Relaxed structures: amorphous SiO2/HfO2 with an oxide layer of 75% Ag and 25% Ba

Each slab has the added oxide between SiO2 below and HfO2 above. Learned potentials melted, quenched and relaxed it. DFT then relaxed only its middle, for up to 12 steps.

A slab (Ag6Ba2Hf24O101Si24), relaxed in r2SCAN:
157
Lattice="10.5 0 0 0 10.5 0 0 0 29" pbc="T T F"
O 7.549 8.555 5.393
O 10.416 8.448 5.53
O 9.002 6.321 5.575
O 5.518 10.246 5.738
O 6.22 2.295 5.925
Si 8.935 7.883 5.934
O 3.552 1.296 6.035
O 8.865 1.651 6.118
O 2.268 9.375 6.146
O 2.024 6.709 6.187
O 0.997 1.225 6.263
O 0.493 4.634 6.333
Si 5.123 1.172 6.415
O 8.237 4.099 6.385
Si 1.264 8.144 6.434
Si 6.49 9.203 6.472
Si 7.66 2.62 6.637
Si 9.44 5.14 6.603
Si 2.34 0.419 6.669
Si 10.136 1.412 7.088
Si 1.809 5.321 7.054
O 5.609 8.139 7.328
O 3.163 4.462 7.356
O 8.773 8.165 7.543
O 7.305 10.165 7.521
O 9.89 0.076 7.966
O 0.75 8.021 7.983
O 5.156 1.197 8.053
O 10.246 2.674 8.117
O 9.471 5.821 8.081
O 7.465 2.416 8.241
Si 8.641 9.618 8.245
O 2.434 0.303 8.279
O 1.423 5.681 8.607
Si 4.047 4.688 8.748
O 5.323 3.706 8.753
O 4.529 6.225 8.759
Si 0.167 6.698 8.779
Si 5.025 7.752 8.804
Si 6.013 2.256 8.95
O 3.753 8.69 9.22
Si 2.793 9.944 9.624
Si 10.296 2.798 9.725
O 8.424 9.39 9.819
O 6.206 7.891 9.875
O 1.365 2.635 10.108
O 3.314 4.383 10.167
O 9.839 4.289 10.272
O 0.069 7.124 10.314
O 6.198 1.774 10.443
O 1.46 9.393 10.378
O 9.465 1.726 10.601
O 3.531 0.41 10.713
Si 7.287 8.695 10.744
Si 2.298 3.531 11.059
Si 1.019 8.106 11.271
O 6.531 9.859 11.56
O 7.955 7.627 11.728
Si 6.422 0.952 11.818
Si 10.16 4.603 11.834
O 2.308 7.347 11.845
O 1.312 4.521 11.953
O 3.039 2.597 12.138
Si 3.561 1.049 12.216
Si 9.306 1.758 12.251
O 10.427 8.42 12.455
O 7.726 1.492 12.557
O 5.112 1.196 12.716
O 9.509 3.372 12.659
O 9.658 5.885 12.652
Si 9.147 7.454 12.82
O 10.257 0.913 13.132
Ag 3.728 8.166 13.155
O 2.848 0.159 13.326
Ag 2.459 5.777 13.544
O 8.641 7.775 14.28
Ag 6.411 7.241 14.674
O 4.826 8.928 14.797
Ba 9.828 9.982 15.098
Ag 3.317 3.811 15.311
Ba 9.229 4.016 15.263
Hf 3.383 10.269 15.261
O 7.039 5.383 15.579
Ag 4.047 6.602 15.611
O 1.919 9.087 15.591
O 2.754 1.761 15.769
O 8.092 1.949 15.919
Ag 1.828 5.186 17.223
O 0.753 3.307 17.34
O 0.315 7.417 17.345
O 2.958 6.981 17.42
O 3.22 10.357 17.4
O 0.608 0.039 17.504
O 5.917 3.374 17.491
Hf 6.912 5.288 17.515
O 5.68 7.095 17.543
O 8.391 10.178 17.453
O 5.892 10.429 17.516
Hf 1.902 1.601 17.619
Hf 7.224 1.579 17.552
Hf 1.854 8.694 17.697
O 8.582 4.23 17.892
O 8.177 6.869 17.953
Hf 7.155 8.664 18.082
O 3.422 1.897 18.881
O 8.689 1.765 18.97
Hf 10.006 3.432 19.011
O 3.471 5.007 18.984
Hf 9.865 7.114 19.024
Hf 4.547 10.477 19.025
Hf 9.739 10.481 19.044
Hf 4.722 3.464 19.126
Hf 4.345 6.859 19.055
O 3.366 8.674 19.204
O 0.694 1.712 19.492
O 5.963 5.248 19.5
O 0.3 5.282 19.481
O 0.661 8.777 19.496
O 8.609 8.784 19.491
O 5.885 1.657 19.554
O 5.865 8.797 19.578
O 4.716 3.491 21.187
O 9.968 3.494 21.177
O 4.717 6.988 21.186
O 9.968 6.987 21.177
O 4.721 10.488 21.185
O 9.971 10.486 21.177
O 1.996 3.483 21.379
O 7.243 3.487 21.382
O 1.996 6.982 21.381
O 7.245 6.986 21.383
O 1.998 10.483 21.376
O 7.245 10.485 21.378
Hf 0.886 1.732 21.661
Hf 6.133 1.735 21.671
Hf 0.882 5.233 21.664
Hf 6.131 5.237 21.672
Hf 0.885 8.732 21.662
Hf 6.134 8.736 21.67
Hf 3.466 3.482 22.771
Hf 8.72 3.486 22.765
Hf 3.468 6.982 22.771
Hf 8.721 6.984 22.766
Hf 3.468 10.482 22.768
Hf 8.722 10.484 22.762
O 4.764 1.736 23.142
O 10.015 1.738 23.131
O 4.761 5.237 23.145
O 10.014 5.238 23.138
O 4.763 8.735 23.142
O 10.016 8.734 23.133
O 2.321 1.731 23.192
O 7.576 1.735 23.192
O 2.32 5.23 23.194
O 7.574 5.235 23.195
O 2.321 8.734 23.192
O 7.575 8.737 23.193

A slab (Ag6Ba2Hf24O101Si24), relaxed in r2SCAN:
157
Lattice="10.5 0 0 0 10.5 0 0 0 29" pbc="T T F"
O 5.884 4.93 5.34
O 6.747 2.186 5.426
O 7.482 9.965 5.493
O 4.007 6.961 5.625
O 6.456 7.503 5.638
O 4.28 2.982 5.789
O 2.08 8.963 5.833
O 2.395 1.121 5.909
Si 5.82 3.424 5.996
O 1.711 3.65 5.992
O 1.597 6.34 5.962
Si 5.43 6.338 6.068
Si 7.099 0.85 6.293
Si 2.645 7.499 6.314
Si 7.484 8.54 6.304
Si 2.865 2.581 6.429
O 9.919 5.189 6.412
O 8.898 7.745 6.351
Si 1.023 4.974 6.604
Si 1.762 10.338 6.663
O 0.201 0.15 6.993
O 5.765 0.5 7.193
Si 9.241 6.435 7.241
O 8.332 1.097 7.313
O 6.34 3.605 7.537
O 5.428 6.012 7.683
O 7.943 5.783 7.933
O 2.886 7.628 7.919
O 7.07 8.876 7.852
O 3.097 2.569 8.029
Si 9.657 0.679 8.123
O 2.472 10.2 8.107
O 1.308 4.886 8.206
Si 6.574 5.019 8.32
O 10.321 6.966 8.363
Si 6.027 9.979 8.443
Si 3.154 8.936 8.841
O 10.076 2.051 8.917
O 4.735 9.194 8.971
Si 0.725 5.958 9.256
O 9.557 10.03 9.29
Si 3.215 2.72 9.597
O 3.94 4.143 9.737
O 6.71 0.076 9.777
O 6.321 5.059 9.939
O 2.006 6.347 10.14
O 1.747 2.835 10.251
O 10.112 5.434 10.287
O 2.548 8.872 10.303
O 4.105 1.634 10.419
Si 0.257 2.277 10.386
Si 5.015 4.614 10.831
Si 9.865 10.082 10.897
O 0.315 0.865 11.15
Si 6.846 10.133 11.349
O 9.987 3.238 11.468
O 0.244 8.864 11.51
O 4.08 5.649 11.724
Si 2.487 6.036 11.652
O 8.472 10.345 11.703
O 5.499 3.401 11.777
Si 10.261 4.838 11.773
Si 1.89 8.827 11.774
Si 4.819 1.904 11.898
O 6.463 8.696 11.897
O 6.04 0.836 12.144
O 1.387 4.933 12.23
Ag 7.86 7.142 12.228
O 2.258 7.394 12.48
O 2.53 9.94 12.681
O 9.252 5.572 12.757
O 3.73 1.94 13.063
Ag 1.015 2.808 13.519
Hf 2.973 0.401 14.378
Ba 8.114 0.801 14.542
Ag 9.383 4.354 14.517
Ag 3.538 3.972 14.593
O 1.059 0.954 14.654
O 5.298 5.27 14.939
O 4.957 0.35 15.087
Ba 5.265 7.997 15.173
O 6.385 2.776 15.31
O 9.729 2.611 15.532
O 2.83 9.29 15.6
Si 6.239 4.331 15.832
O 3.059 2.045 15.868
O 7.594 9.232 15.942
O 7.627 5.085 16.237
Hf 0.911 2.029 16.439
Hf 4.98 1.741 16.454
Ag 2.719 5.444 17
O 5.542 3.929 17.3
O 1.467 3.78 17.372
O 3.68 7.364 17.365
O 0.899 7.472 17.439
Hf 2.277 8.877 17.428
O 1.242 0.234 17.486
O 6.021 0.328 17.61
O 6.271 7.336 17.72
Hf 7.485 9.192 17.86
O 10.037 2.187 18.11
Hf 7.717 5.854 18.105
O 4.108 2.015 18.5
O 8.691 7.583 18.497
Ag 8.02 2.267 18.63
O 8.877 10.336 18.642
O 9.489 5.171 18.707
O 3.706 9.31 18.958
Hf 0.467 3.801 19.096
Hf 4.774 7.417 19.077
Hf 0.16 0.403 19.197
Hf 0.058 7.122 19.156
Hf 4.982 0.366 19.326
Hf 4.993 3.826 19.259
O 4.047 5.535 19.329
O 6.613 5.267 19.631
O 0.972 9.002 19.624
O 6.239 9.107 19.676
O 1.292 2.048 19.824
O 6.29 2.108 19.792
O 1.267 5.585 19.751
O 5.221 0.306 21.365
O 10.47 0.309 21.363
O 5.217 3.796 21.367
O 10.466 3.796 21.373
O 5.219 7.296 21.36
O 10.468 7.295 21.362
O 2.494 0.299 21.554
O 7.744 0.302 21.561
O 2.491 3.795 21.567
O 7.742 3.799 21.57
O 2.49 7.293 21.551
O 7.741 7.3 21.558
Hf 6.626 5.548 21.849
Hf 1.379 9.047 21.84
Hf 6.629 9.051 21.848
Hf 1.374 2.046 21.853
Hf 6.626 2.05 21.855
Hf 1.374 5.543 21.852
Hf 3.96 0.296 22.944
Hf 9.214 0.3 22.948
Hf 3.962 3.794 22.95
Hf 3.959 7.293 22.939
Hf 9.21 7.299 22.945
Hf 9.21 3.798 22.956
O 0.002 2.046 23.327
O 5.25 2.048 23.324
O 5.25 5.547 23.316
O 0.001 5.551 23.324
O 5.25 9.047 23.312
O 0.002 9.051 23.307
O 2.811 2.042 23.379
O 8.062 2.049 23.384
O 2.812 5.549 23.376
O 8.06 5.554 23.378
O 2.811 9.044 23.365
O 8.063 9.049 23.376

A slab (Ag6Ba2Hf24O101Si24), relaxed in r2SCAN:
157
Lattice="10.5 0 0 0 10.5 0 0 0 29" pbc="T T F"
O 0.84 8.941 5.328
O 9.098 7.178 5.57
O 5.346 7.885 5.647
O 3.725 9.862 5.591
O 8.989 4.465 5.833
O 6.382 10.398 5.782
O 1.665 0.791 5.895
O 8.192 1.866 5.988
O 4.191 5.452 6.023
O 6.791 5.821 6.048
Si 2.143 9.735 6.032
O 2.261 3.598 6.059
Si 9.937 8.491 6.107
Si 5.168 9.394 6.215
O 8.937 9.77 6.197
Si 8.383 5.905 6.317
Si 5.375 6.476 6.446
Si 7.77 0.373 6.496
Si 1.586 2.216 6.657
Si 9.028 3.075 6.684
O 0.037 2.566 6.863
Si 2.922 4.879 6.851
O 1.899 6.135 7.09
O 2.336 8.826 7.393
O 10.449 7.977 7.561
O 5.347 9.317 7.843
O 8.534 5.994 7.942
Si 1.474 7.513 7.87
O 2.355 1.893 8.043
O 5.153 6.781 8.043
O 7.542 0.557 8.091
O 8.458 3.424 8.182
O 3.437 4.273 8.282
Si 5.214 8.133 8.958
Si 2.932 2.97 9.097
Si 8.52 4.809 9.053
O 1.568 7.295 9.444
Si 7.63 0.271 9.714
O 4.239 2.189 9.667
O 6.588 7.851 9.728
O 7.12 5.142 9.851
O 4.054 8.21 10.03
O 6.047 0.196 10.167
O 9.644 4.89 10.215
O 8.527 9.491 10.214
O 2.013 3.393 10.353
O 8.155 1.569 10.577
Si 6.763 6.513 10.641
Si 5.049 1.344 10.757
Si 1.488 7.883 10.944
O 1.992 9.416 11.126
O 5.32 6.307 11.404
O 10.439 7.914 11.38
O 8.035 7.015 11.513
Si 4.171 7.484 11.505
Si 8.885 8.44 11.482
O 5.91 2.375 11.658
Si 1.404 2.818 11.733
O 10.295 2.896 11.685
Si 9.502 4.316 11.738
O 4.059 0.589 11.767
O 2.616 7.001 11.773
O 1.603 1.246 11.875
Si 7.508 2.266 11.921
O 8.003 3.83 12.116
Si 2.617 10.494 12.144
O 4.656 8.618 12.522
O 10.207 5.167 12.917
O 8.646 9.202 12.854
O 1.832 3.61 13.085
Ag 6.496 9.83 13.197
O 7.797 1.502 13.303
O 2.418 10.157 13.703
Ba 10.219 0.402 13.794
Si 0.722 4.452 14.033
Ag 4.511 7.985 14.434
Ag 4.052 0.348 14.802
O 1.581 5.577 14.802
O 10.416 3.448 15.01
Ba 7.514 2.829 15.447
Ag 2.025 2.26 15.827
O 5.663 0.848 15.939
O 4.26 7.105 16.216
O 0.188 0.379 16.295
Hf 2.485 6.141 16.442
Ag 2.081 9.843 16.59
O 3.533 4.391 16.819
O 1.186 7.706 16.889
Hf 5.237 0.468 17.826
O 8.892 2.322 17.779
O 8.972 5.703 17.838
O 0.963 2.457 17.946
O 6.238 2.501 17.863
O 1.07 5.372 17.872
O 6.52 9.188 17.871
O 3.948 9.397 17.857
O 6.022 5.651 17.96
Hf 5.093 7.619 17.995
Hf 10.162 0.675 18.159
Hf 10.209 7.36 18.202
O 9.43 9.217 18.172
Hf 4.784 3.907 18.269
Hf 10.046 3.981 18.282
O 3.776 1.8 18.433
O 3.423 6.678 18.622
Hf 2.169 2.287 19.511
Hf 7.459 2.276 19.491
Hf 7.432 5.734 19.458
Hf 7.697 9.24 19.504
Ag 2.611 9.323 19.532
O 8.621 0.586 19.638
Hf 2.103 5.654 19.605
O 3.337 4.028 19.68
O 8.607 4 19.715
O 8.568 7.41 19.687
O 6.091 0.54 19.809
O 0.938 0.63 19.823
O 0.808 7.277 19.884
O 6.017 7.487 19.902
O 0.764 3.961 19.991
O 6.075 3.983 19.992
O 1.976 2.232 21.616
O 7.224 2.243 21.608
O 1.978 5.738 21.615
O 7.228 5.729 21.608
O 1.974 9.234 21.616
O 7.222 9.231 21.607
O 4.698 2.236 21.802
O 9.95 2.236 21.802
O 4.701 5.735 21.8
O 9.953 5.737 21.807
O 4.697 9.236 21.803
O 9.948 9.236 21.802
Hf 0.567 0.485 22.098
Hf 5.814 0.486 22.091
Hf 0.57 3.986 22.098
Hf 5.821 3.985 22.093
Hf 0.569 7.487 22.1
Hf 5.817 7.486 22.09
Hf 3.236 2.234 23.198
Hf 8.483 2.235 23.192
Hf 3.238 5.734 23.196
Hf 8.482 5.733 23.194
Hf 3.232 9.234 23.199
Hf 8.481 9.234 23.191
O 1.941 0.484 23.57
O 4.384 0.485 23.623
O 7.191 0.487 23.556
O 9.631 0.485 23.62
O 1.947 3.987 23.568
O 4.388 3.984 23.621
O 7.194 3.987 23.569
O 9.635 3.983 23.622
O 1.944 7.487 23.572
O 4.386 7.484 23.619
O 7.192 7.482 23.56
O 9.633 7.486 23.623

A slab (Ag6Ba2Hf24O101Si24), relaxed in r2SCAN:
157
Lattice="10.5 0 0 0 10.5 0 0 0 29" pbc="T T F"
O 9.739 0.756 5.497
O 1.187 9.284 5.627
O 9.006 8.667 5.825
O 8.738 3.546 5.924
O 8.251 6.157 5.909
Si 10.173 9.781 6.083
O 3.973 8.956 6.226
O 6.047 0.08 6.342
O 2.245 6.961 6.284
Si 9.345 2.083 6.408
O 5.645 2.652 6.434
O 3.972 4.904 6.433
O 6.487 8.022 6.495
Si 2.411 8.58 6.499
Si 8.047 7.609 6.622
Si 8.325 4.835 6.846
Si 5.438 9.182 6.902
O 3.032 2.526 6.952
Si 6.451 1.424 7.146
O 0.265 2.458 7.074
Si 4.377 3.445 7.065
Si 2.793 5.747 7.212
O 8.058 1.578 7.268
Si 1.647 2.975 7.706
O 1.712 4.614 7.684
O 6.914 4.845 7.693
O 10.213 9.863 7.704
O 9.506 5.06 7.958
O 2.159 9.079 8.035
O 8.411 7.379 8.231
O 3.34 6.514 8.525
O 5.422 9.258 8.545
O 4.755 3.789 8.626
O 0.404 7.352 8.628
Si 0.667 8.96 8.648
O 5.941 1.275 8.679
Si 9.608 6.411 8.857
O 1.731 2.239 9.136
Si 6.05 4.673 9.074
Si 5.791 10.435 9.606
O 5.51 6.053 9.772
Si 3.945 6.561 10.001
O 7.057 3.931 10.082
O 0.648 9.412 10.183
O 10.413 3.652 10.33
O 9.309 6.113 10.409
O 7.2 10.149 10.381
Si 1.143 2.6 10.598
O 3.748 8.039 10.572
O 4.75 10.366 10.848
O 3.203 5.585 11.034
Ag 7.494 7.666 10.963
O 0.605 1.279 11.285
Si 9.895 4.842 11.294
O 7.825 1.908 11.548
Si 0.313 10.226 11.546
O 2.192 3.324 11.58
Si 7.316 3.441 11.627
Si 4.474 8.969 11.7
Si 7.816 0.312 11.769
O 9.239 10.074 11.809
Si 2.256 4.857 12.127
O 0.688 5.425 12.061
O 8.644 4.314 12.154
O 5.705 8.082 12.267
O 6.044 3.775 12.51
Ag 5.876 5.919 12.57
O 1.066 9.681 12.843
O 3.564 9.303 12.98
O 7.098 10.429 13.143
O 2.774 5.029 13.625
O 2.615 1.212 13.816
Si 2.358 10.178 13.771
Ba 4.376 2.829 14.587
Ag 7.462 4.675 14.585
Si 7.118 0.437 14.731
Ag 0.932 4.8 14.71
O 6.819 1.996 14.798
Ba 4.493 7.595 14.945
O 2.236 9.452 15.231
Ag 9.261 2.455 15.331
Ag 0.97 7.527 15.307
O 9.498 4.699 15.445
O 5.529 5.268 15.406
O 5.944 10.047 15.438
O 8.586 0.183 15.468
O 0.519 0.877 17.111
O 3.893 0.884 17.113
O 3.902 3.671 17.222
O 0.578 6.195 17.192
O 3.803 6.205 17.213
O 7.538 6.277 17.183
O 3.988 8.834 17.224
O 0.389 8.857 17.178
O 0.591 3.665 17.335
O 7.449 3.745 17.255
Hf 9.311 10.136 17.337
Hf 5.73 5.07 17.365
O 7.459 9.162 17.416
Hf 5.559 10.108 17.445
Hf 2.198 10.214 17.384
Hf 9.21 5.027 17.456
Hf 2.216 4.982 17.739
O 8.987 1.249 18.527
O 5.913 1.255 18.556
Hf 0.45 2.26 18.7
Hf 3.974 2.308 18.691
Hf 7.494 7.625 18.749
Hf 7.442 2.554 18.832
Hf 3.94 7.548 18.806
Hf 0.457 7.588 18.795
O 2.212 1.195 18.913
O 5.714 6.503 18.874
O 9.254 6.476 18.974
O 2.197 8.996 19.117
O 5.671 3.735 19.212
O 9.23 3.737 19.198
O 2.189 6.416 19.174
O 5.637 8.998 19.229
O 9.292 9.016 19.205
O 2.273 3.68 19.274
O 0.447 2.58 20.885
O 3.972 2.581 20.887
O 7.46 2.578 20.89
O 0.462 7.831 20.883
O 3.981 7.832 20.88
O 7.471 7.829 20.885
O 0.464 5.106 21.083
O 3.969 5.107 21.084
O 7.465 5.109 21.089
O 0.462 10.358 21.076
O 3.967 10.36 21.074
O 7.465 10.36 21.083
Hf 2.214 4 21.367
Hf 5.717 3.994 21.376
Hf 9.211 3.993 21.374
Hf 2.216 9.249 21.36
Hf 5.718 9.245 21.364
Hf 9.213 9.244 21.366
Hf 0.459 1.331 22.468
Hf 3.964 1.33 22.469
Hf 7.462 1.331 22.476
Hf 0.468 6.583 22.469
Hf 3.972 6.585 22.468
Hf 7.47 6.585 22.475
O 2.206 2.63 22.835
O 2.223 7.883 22.832
O 5.722 7.881 22.843
O 9.218 7.88 22.846
O 2.212 0.19 22.886
O 5.709 0.185 22.891
O 9.214 0.185 22.893
O 5.711 2.628 22.853
O 9.205 2.628 22.851
O 2.218 5.443 22.892
O 5.717 5.439 22.9
O 9.22 5.438 22.898

A slab (Ag6Ba2Hf24O101Si24), relaxed in r2SCAN:
157
Lattice="10.5 0 0 0 10.5 0 0 0 29" pbc="T T F"
O 0.157 7.94 5.432
O 8.508 2.124 5.465
O 2.84 7.321 5.515
O 8 7.351 5.476
O 0.565 1.267 5.619
O 2.162 9.77 5.629
O 5.884 2.443 5.704
O 5.411 6.386 5.68
O 3.276 1.653 5.836
O 7.429 4.682 5.833
O 9.048 9.944 5.831
Si 1.643 8.293 6.012
Si 9.534 1 6.098
Si 7.337 3.072 6.138
Si 9.2 8.319 6.082
Si 1.981 0.748 6.245
Si 6.974 6.236 6.151
Si 3.934 6.487 6.374
O 3.195 5.057 6.599
Si 4.66 1.943 6.654
O 4.979 0.571 7.47
O 1.437 8.235 7.609
O 9.583 1.3 7.701
O 7.467 2.858 7.746
O 4.41 3.12 7.743
O 9.196 7.953 7.685
O 7.012 6.582 7.753
O 4.149 7.168 7.816
O 1.915 0.639 7.89
Si 3.121 4.091 7.887
O 1.792 3.168 8.019
O 7.395 0.229 8.316
Si 8.22 1.629 8.505
Si 5.835 0.018 8.723
Si 8.152 7.243 8.713
Si 1.863 1.843 8.982
O 5.528 8.965 8.963
O 3.193 4.988 9.224
Si 4.409 7.861 9.215
Si 1.533 8.339 9.181
O 8.894 5.919 9.394
O 1.154 6.867 9.72
O 3.06 8.641 9.693
O 3.177 1.985 9.93
O 0.521 9.357 9.937
O 8.476 1.957 10.019
O 7.727 8.132 9.991
O 0.658 1.733 10.051
O 5.704 0.722 10.203
O 4.801 6.689 10.309
Si 3.793 5.431 10.648
Si 9.179 5.451 10.916
O 4.234 4.042 11.324
O 8.281 4.191 11.348
Si 1.212 6.492 11.291
Si 3.425 2.628 11.408
O 0.237 5.189 11.351
Si 8.373 2.591 11.477
Si 0.221 9.293 11.541
Si 8.03 8.061 11.606
Si 0.686 1.696 11.682
O 2.704 6.041 11.689
Si 5.807 0.951 11.835
O 8.871 6.694 11.867
O 9.134 9.28 11.891
O 1.957 2.607 12.142
O 0.896 7.898 12.098
O 0.865 0.142 12.195
O 4.404 1.693 12.249
O 7.053 1.997 12.17
O 9.759 2.214 12.257
O 6.933 7.996 12.696
Ag 4.719 8.21 12.687
O 5.891 10.265 12.85
O 5.081 5.106 14.001
O 3.304 7.811 14.425
Ag 3.506 3.794 14.529
Ag 7.945 6.202 14.5
Ag 6.21 3.352 14.613
Ag 1.287 7.372 14.866
Ba 7.668 9.839 14.897
Ba 3.926 0.007 15.05
Hf 4.689 6.61 15.175
O 2.651 2.149 15.416
O 9.779 7.225 15.407
O 6.324 7.605 15.448
O 6.172 1.44 15.64
O 4.787 6.019 17.076
O 8.373 0.905 17.236
Hf 2.708 2.384 17.349
O 7.93 6.169 17.313
Ag 2.597 7.482 17.333
O 0.735 8.743 17.282
O 4.764 8.746 17.259
O 7.992 8.752 17.335
O 4.651 3.332 17.375
O 8.118 3.412 17.399
O 0.926 3.582 17.373
Hf 9.615 7.476 17.361
Hf 6.451 2.174 17.475
O 3.81 0.76 17.692
O 1.135 1.049 17.728
Hf 6.319 7.405 17.691
Hf 9.862 2.158 17.907
O 10.039 5.964 18.662
O 6.294 0.682 18.814
Hf 4.581 4.772 18.83
O 2.796 5.853 18.809
Hf 8.021 4.83 18.86
Hf 0.898 9.9 18.892
Hf 4.592 9.896 18.859
Hf 8.074 10.105 18.894
Hf 1.144 4.796 18.968
O 6.243 5.966 19.165
O 9.755 0.744 19.34
O 2.805 3.358 19.347
O 6.365 3.455 19.332
O 9.711 8.691 19.349
O 9.766 3.493 19.425
O 6.346 8.688 19.377
O 2.748 9.083 19.38
O 1.048 4.631 21.029
O 4.549 4.63 21.033
O 8.046 4.637 21.031
O 1.044 9.882 21.03
O 4.55 9.879 21.032
O 8.047 9.886 21.029
O 1.048 2.104 21.225
O 4.547 2.101 21.225
O 8.046 2.109 21.223
O 1.047 7.354 21.22
O 4.547 7.351 21.227
O 8.047 7.359 21.23
Hf 2.798 3.218 21.515
Hf 6.296 3.222 21.514
Hf 9.798 3.223 21.512
Hf 2.798 8.468 21.512
Hf 6.296 8.471 21.517
Hf 9.798 8.473 21.513
Hf 1.046 0.633 22.615
Hf 4.546 0.632 22.617
Hf 8.046 0.636 22.613
Hf 1.046 5.884 22.612
Hf 4.546 5.882 22.618
Hf 8.046 5.885 22.618
O 2.797 1.78 23.044
O 6.296 1.781 23.041
O 9.796 1.783 23.038
O 2.797 4.588 22.986
O 6.298 4.59 22.989
O 9.797 4.59 22.986
O 2.794 7.031 23.041
O 6.295 7.031 23.045
O 9.8 7.033 23.04
O 2.795 9.838 22.983
O 6.298 9.84 22.99
O 9.797 9.84 22.988

A slab (Ag6Ba2Hf24O101Si24), relaxed in r2SCAN:
157
Lattice="10.5 0 0 0 10.5 0 0 0 29" pbc="T T F"
O 2.934 7.616 5.137
O 2.021 5.082 5.291
O 2.283 10.496 5.505
O 10.009 3.853 5.656
O 4.697 5.555 5.695
Si 3.159 6.142 5.821
O 1.854 2.555 5.911
O 7.084 4.106 5.912
Si 2.674 8.983 6.019
Si 1.091 3.98 6.089
O 6.705 0.15 6.27
Si 2.622 1.268 6.489
O 4.266 1.364 6.477
Si 8.585 3.684 6.503
O 9.384 10.019 6.466
Si 6.032 5.204 6.585
O 4.204 9.258 6.597
O 8.49 2.088 6.846
O 6.965 6.523 6.839
Si 5.177 0.056 6.876
O 1.292 8.655 6.851
Si 8.154 0.487 6.997
O 9.471 7.399 7.069
Si 10.236 8.835 7.262
O 2.877 6.383 7.408
O 1.141 4.42 7.655
O 8.774 4.814 7.683
Si 8.352 6.4 7.701
O 2.164 1.002 8.049
O 5.543 4.683 8.059
O 5.476 10.496 8.439
Si 2.068 5.465 8.472
O 8.065 0.122 8.575
O 10.206 9.215 8.842
O 3.227 4.656 9.311
O 8.182 6.812 9.251
Si 4.845 4.615 9.489
Si 2.21 1.211 9.636
O 1.232 6.276 9.569
Si 9.088 10.078 9.675
O 3.766 1.23 9.945
Si 4.936 0.118 9.958
O 5.338 3.255 10.142
O 1.259 2.424 10.216
O 5.377 5.841 10.383
O 9.565 0.835 10.583
O 4.386 9.267 10.648
O 1.522 0.114 10.653
Si 8.496 7.451 10.699
O 8.299 9.066 10.656
O 5.993 0.831 10.959
Si 1.099 6.833 11.082
Si 0.496 1.312 11.238
O 10.031 7.233 11.173
O 2.249 7.947 11.35
Si 5.536 2.354 11.466
O 7.382 6.91 11.732
Si 5.881 6.274 11.862
Si 3.702 8.462 11.892
O 6.966 2.818 12.1
O 1.391 5.758 12.302
O 4.745 7.313 12.327
Ag 2.779 3.948 12.373
O 4.308 2.421 12.472
Ag 7.932 0.75 12.572
O 0.492 1.658 12.769
O 5.951 5.062 12.914
O 3.521 9.315 13.287
Ag 2.677 1.149 13.352
Si 7.007 3.87 13.382
O 8.498 4.375 13.57
Si 1.212 6.264 13.912
O 10.485 7.348 13.9
O 8.936 0.007 14.261
Ag 8.373 6.512 14.319
O 2.517 7.147 14.355
O 6.426 3.007 14.611
O 0.997 4.929 14.746
Si 2.913 8.695 14.741
Hf 10.131 9.126 14.819
O 1.573 9.603 14.974
Ba 9.846 2.83 15.096
O 6.66 7.653 15.081
Ba 6.7 10.142 15.875
O 3.916 8.777 15.995
O 4.867 4.941 16.298
O 7.52 4.832 16.48
Hf 6.379 6.436 16.524
O 9.237 8.848 16.454
Hf 6.17 3.244 16.583
Ag 0.327 5.715 16.61
O 4.973 1.557 16.756
O 7.787 2.041 16.968
O 10.395 3.198 17.943
O 2.664 3.336 17.891
O 2.482 6.784 17.856
O 7.49 7.452 17.945
Hf 3.786 5.078 18.031
Hf 3.709 8.593 18.13
O 5.057 6.787 18.159
O 9.936 0.124 18.338
O 10.18 6.819 18.273
O 2.743 10.379 18.302
Hf 3.869 1.738 18.384
Ag 8.568 5.222 18.525
Hf 9.26 8.611 18.472
O 5.239 3.636 18.606
Hf 8.863 2.016 18.659
O 5.449 9.278 18.979
Hf 1.151 3.465 19.528
Hf 1.293 6.747 19.614
O 0.562 8.646 19.568
Hf 0.97 0.101 19.725
Hf 6.351 7.431 19.709
O 7.779 0.872 19.814
O 2.696 5.047 19.818
O 2.363 1.735 19.912
O 7.975 3.613 19.862
O 3.194 8.067 19.989
O 4.974 1.49 20.062
O 7.972 8.809 20.062
O 10.369 1.828 20.22
O 0.081 5.073 20.184
Hf 6.156 3.508 20.831
O 5.348 5.634 20.769
Hf 6.273 10.481 20.818
O 7.676 6.7 21.19
O 5.655 8.317 21.464
O 2.128 10.126 21.463
O 1.763 3.481 21.588
O 1.982 6.741 21.603
O 10.139 10.101 21.587
Hf 3.339 1.489 21.725
Hf 8.978 5.169 21.843
O 10.025 6.959 21.841
Hf 8.945 1.346 21.877
O 6.939 2.028 21.86
O 4.388 3.308 21.878
Hf 3.282 5.102 21.902
Hf 3.57 8.526 21.912
O 9.634 3.265 22.082
O 4.566 10.45 22.149
Hf 8.641 8.469 22.248
O 7.638 10.262 22.246
O 7.069 4.682 22.622
Hf 6.196 6.546 22.701
O 4.2 6.692 22.963
Hf 0.946 10.199 23.176
Hf 0.77 3.314 23.282
Hf 0.885 6.852 23.302
O 2.159 1.531 23.388
O 2.239 8.577 23.542
O 10.154 1.349 23.57
O 2.151 4.956 23.611
O 10.175 5.14 23.623
O 7.471 7.672 23.653
O 10.212 8.609 23.726
